Relaxed structures: P-3m1 SrMg2Sb2(0001) on P3221 SiO2(01-11)

5 cells of SrMg2Sb2(0001) on 3 of SiO2(01-11), with [11-20] along [2-1-10]; the film is strained by +3.4% and +0.5% in the plane and −1.1% along its normal. The learned potential PET-MAD placed the film on the substrate, for up to three pairs of terminations. DFT then relaxed up to 6 Å on each side of the interface, with the rest of the substrate held and the rest of the film rigid, and the same atoms of each slab alone.

The interface (30 Mg, 108 O, 30 Sb, 54 Si and 15 Sr atoms), relaxed in r2SCAN+rVV10:
237
Lattice="4.874 0 0 -2.437 20.5212 0 0 0 56" pbc="T T F"
O 3.545 5.478 7.397
O 1.108 12.318 7.397
O -1.329 19.159 7.397
O 1.809 3.472 8.196
O -0.628 10.313 8.196
O 1.808 17.153 8.196
Si 2.731 4.816 8.511
Si 0.294 11.656 8.511
Si -2.143 18.496 8.511
O -0.113 1.616 8.661
O 2.324 8.456 8.661
O -0.113 15.297 8.661
Si 1.31 2.265 9.081
Si 3.747 9.106 9.081
Si 1.31 15.946 9.081
O 2.303 0.99 9.21
O -0.134 7.83 9.21
O 2.303 14.671 9.21
O 1.646 5.864 9.3
O -0.791 12.705 9.3
O 1.646 19.545 9.3
Si 3.807 0.562 9.366
Si 1.37 7.403 9.366
Si -1.067 14.243 9.366
O 3.58 4.306 9.869
O 1.143 11.146 9.869
O -1.294 17.987 9.869
O 1.1 2.708 10.642
O 3.537 9.549 10.642
O 1.1 16.389 10.642
O 4.152 0.84 11.312
O 1.715 7.68 11.312
O -0.722 14.52 11.312
Si 3.594 4.703 11.4
Si 1.157 11.543 11.4
Si -1.28 18.384 11.4
O -0.288 5.973 11.684
O 2.149 12.813 11.684
O -0.288 19.654 11.684
Si 0.173 2.236 11.834
Si 2.61 9.077 11.834
Si 0.173 15.917 11.834
O 2.179 5.136 12.035
O -0.258 11.977 12.035
O 2.179 18.817 12.035
O 4.017 3.386 12.263
Si 1.16 6.329 12.254
O 1.58 10.226 12.263
Si -1.277 13.17 12.254
O -0.857 17.067 12.263
Si 1.16 20.01 12.254
O 1.107 1.922 13.09
O 3.544 8.762 13.09
O 1.107 15.603 13.09
O 1.107 6.646 13.83
O -1.33 13.487 13.83
O 1.107 20.327 13.83
Si 1.132 2.183 14.685
Si 3.569 9.024 14.685
Si 1.132 15.864 14.685
O 4.112 5.115 14.833
O 1.675 11.955 14.833
O -0.762 18.796 14.833
O 2.092 3.445 15.006
O -0.345 10.285 15.006
O 2.092 17.125 15.006
Si 0.173 6.402 15.121
Si 2.61 13.243 15.121
Si 0.173 20.083 15.121
O 4.529 2.519 15.236
O 2.092 9.36 15.236
O -0.345 16.2 15.236
O 1.675 0.849 15.408
O -0.762 7.689 15.408
O 1.675 14.53 15.408
Si 3.569 3.78 15.556
Si 1.132 10.621 15.556
Si -1.305 17.461 15.556
O 1.107 6.158 16.411
O -1.33 12.998 16.411
O 1.107 19.839 16.411
O 3.544 4.042 17.152
O 1.107 10.882 17.152
O -1.33 17.723 17.152
Si 1.132 6.419 18.007
Si -1.305 13.259 18.007
Si 1.132 20.1 18.007
O 1.675 2.51 18.155
O -0.762 9.351 18.155
O 1.675 16.191 18.155
O 4.529 0.84 18.327
O 2.092 7.68 18.327
O -0.345 14.521 18.327
Si 2.61 3.797 18.442
Si 0.173 10.638 18.442
Si 2.61 17.478 18.442
O -0.345 6.755 18.557
O 2.092 13.595 18.557
O -0.345 20.436 18.557
O 1.675 5.085 18.729
O -0.762 11.925 18.729
O 1.675 18.765 18.729
Si 1.132 1.176 18.878
Si 3.569 8.016 18.878
Si 1.132 14.857 18.878
O 3.544 3.553 19.733
O 1.107 10.394 19.733
O -1.33 17.234 19.733
O 1.107 1.437 20.473
O 3.544 8.277 20.473
O 1.107 15.118 20.473
Si 3.634 3.862 21.311
Si 1.115 10.716 21.309
Si -1.301 17.503 21.325
O -0.739 13.645 21.447
O -0.254 5.128 21.526
O 2.066 12 21.533
O 1.629 20.453 21.549
O 1.786 6.822 21.642
O -0.353 18.783 21.582
Si 0.169 1.201 21.774
Si 2.678 8.156 21.85
O -0.373 11.042 21.836
Si 0.216 14.901 21.78
O 2.178 4.214 21.898
O 2.1 17.848 21.887
O 4.181 2.542 22.057
O 1.687 9.411 22.051
Si -1.341 12.313 22.12
O -0.7 16.204 22.077
Si 1.179 5.444 22.2
Si 1.097 19.08 22.216
O 1.279 14.651 22.991
O 1.063 0.904 23.079
O 3.557 8.113 23.228
O -1.429 12.607 23.682
O 0.989 5.606 23.78
O 0.948 19.192 23.82
Si 1.175 14.771 24.595
Si 1.063 1.176 24.672
Si 3.752 8.16 24.844
O -0.387 15.08 24.847
O 2.047 2.433 24.934
O 1.95 10.839 24.894
O -0.932 17.68 24.995
O 4.092 4.075 25.115
Si 2.785 12.226 25.101
Si 0.038 18.985 25.143
Si 0.204 5.362 25.156
O 4.469 1.493 25.269
O -0.02 9.219 25.329
O 2.064 15.975 25.26
O 4.052 6.637 25.352
O 1.585 13.395 25.369
O -0.834 20.35 25.397
Si 3.451 2.702 25.713
O 2.372 8.392 25.741
Si -1.217 16.212 25.654
Si 1.389 9.768 26
O -1.029 12.232 26.226
O 1.278 5.239 26.327
O 0.88 18.826 26.48
Mg 2.406 6.738 27.101
Mg 0.383 12.982 27.145
Mg 1.65 17.375 27.533
Mg 0.271 20.213 27.833
Mg 0.559 4.293 27.942
Sb -0.589 15.625 28.112
Sb 2.967 2.654 28.218
Sb 1.694 10.796 28.361
Sb -0.062 6.841 28.836
Sb -2.205 19.343 29.131
Sr -0.477 9.612 30.404
Sr 2.393 13.655 30.474
Sr 0.007 1.463 30.741
Sr 2.439 5.642 30.713
Sr 0.058 17.893 30.764
Sb 2.392 0.083 32.62
Sb -0.045 4.187 32.62
Sb 2.392 8.291 32.62
Sb -0.045 12.395 32.62
Sb 2.392 16.5 32.62
Mg 2.392 2.835 33.492
Mg -0.045 6.939 33.492
Mg 2.392 11.044 33.492
Mg -0.045 15.148 33.492
Mg 2.392 19.252 33.492
Mg 2.394 0.074 35.511
Mg -0.043 4.178 35.511
Mg 2.394 8.282 35.511
Mg -0.043 12.387 35.511
Mg 2.394 16.491 35.511
Sb 2.391 2.824 36.383
Sb -0.046 6.929 36.383
Sb 2.391 11.033 36.383
Sb -0.046 15.137 36.383
Sb 2.391 19.241 36.383
Sr -0.045 1.456 38.371
Sr 2.392 5.56 38.371
Sr -0.045 9.664 38.371
Sr 2.392 13.768 38.371
Sr -0.045 17.872 38.371
Sb 2.392 0.083 40.357
Sb -0.045 4.187 40.357
Sb 2.392 8.291 40.357
Sb -0.045 12.395 40.357
Sb 2.392 16.5 40.357
Mg 2.392 2.835 41.229
Mg -0.045 6.939 41.229
Mg 2.392 11.044 41.229
Mg -0.045 15.148 41.229
Mg 2.392 19.252 41.229
Mg 2.394 0.074 43.248
Mg -0.043 4.178 43.248
Mg 2.394 8.282 43.248
Mg -0.043 12.387 43.248
Mg 2.394 16.491 43.248
Sb 2.391 2.824 44.12
Sb -0.046 6.929 44.12
Sb 2.391 11.033 44.12
Sb -0.046 15.137 44.12
Sb 2.391 19.241 44.12
Sr -0.043 1.465 46.08
Sr 2.394 5.569 46.08
Sr -0.043 9.673 46.08
Sr 2.394 13.777 46.08
Sr -0.043 17.882 46.08
Sb 2.389 0.086 48.164
Sb -0.048 4.19 48.164
Sb 2.389 8.294 48.164
Sb -0.048 12.398 48.164
Sb 2.389 16.503 48.164
Mg 2.387 2.84 48.665
Mg -0.05 6.944 48.665
Mg 2.387 11.049 48.665
Mg -0.05 15.153 48.665
Mg 2.387 19.257 48.665

The strained slab of P-3m1 SrMg2Sb2(0001) alone (30 Mg, 30 Sb and 15 Sr atoms), relaxed in r2SCAN+rVV10:
75
Lattice="4.874 0 0 -2.437 20.5212 0 0 0 33.6" pbc="T T F"
Mg 2.389 0.048 6.506
Mg -0.047 4.152 6.506
Mg 2.389 8.258 6.506
Mg -0.048 12.361 6.505
Mg 2.389 16.465 6.506
Sb 2.391 2.803 7.003
Sb -0.046 6.907 7.004
Sb 2.392 11.011 7.003
Sb -0.045 15.115 7.004
Sb 2.392 19.219 7.003
Sr -0.046 1.417 9.09
Sr 2.395 5.522 9.088
Sr -0.044 9.626 9.089
Sr 2.39 13.731 9.089
Sr -0.045 17.835 9.088
Sb 2.392 0.061 11.05
Sb -0.045 4.166 11.05
Sb 2.392 8.27 11.05
Sb -0.045 12.374 11.05
Sb 2.392 16.478 11.05
Mg 2.393 2.814 11.921
Mg -0.044 6.918 11.921
Mg 2.393 11.022 11.921
Mg -0.045 15.126 11.921
Mg 2.393 19.231 11.921
Mg 2.395 0.052 13.94
Mg -0.042 4.157 13.94
Mg 2.395 8.261 13.94
Mg -0.042 12.365 13.94
Mg 2.395 16.469 13.94
Sb 2.392 2.803 14.812
Sb -0.045 6.907 14.812
Sb 2.392 11.011 14.812
Sb -0.045 15.116 14.812
Sb 2.392 19.22 14.812
Sr -0.044 1.434 16.8
Sr 2.393 5.538 16.8
Sr -0.044 9.643 16.8
Sr 2.393 13.747 16.8
Sr -0.044 17.851 16.8
Sb 2.392 0.061 18.787
Sb -0.045 4.166 18.787
Sb 2.392 8.27 18.787
Sb -0.045 12.374 18.787
Sb 2.392 16.478 18.787
Mg 2.393 2.814 19.658
Mg -0.044 6.918 19.658
Mg 2.393 11.022 19.658
Mg -0.045 15.126 19.658
Mg 2.393 19.231 19.658
Mg 2.395 0.052 21.677
Mg -0.042 4.157 21.677
Mg 2.395 8.261 21.677
Mg -0.042 12.365 21.677
Mg 2.395 16.469 21.677
Sb 2.392 2.803 22.549
Sb -0.045 6.907 22.549
Sb 2.392 11.011 22.549
Sb -0.045 15.116 22.549
Sb 2.392 19.22 22.549
Sr -0.042 1.443 24.509
Sr 2.395 5.548 24.509
Sr -0.042 9.652 24.509
Sr 2.395 13.756 24.509
Sr -0.042 17.86 24.509
Sb 2.39 0.064 26.593
Sb -0.047 4.168 26.593
Sb 2.39 8.273 26.593
Sb -0.047 12.377 26.593
Sb 2.39 16.481 26.593
Mg 2.388 2.819 27.095
Mg -0.049 6.923 27.095
Mg 2.388 11.027 27.095
Mg -0.049 15.131 27.095
Mg 2.388 19.236 27.095
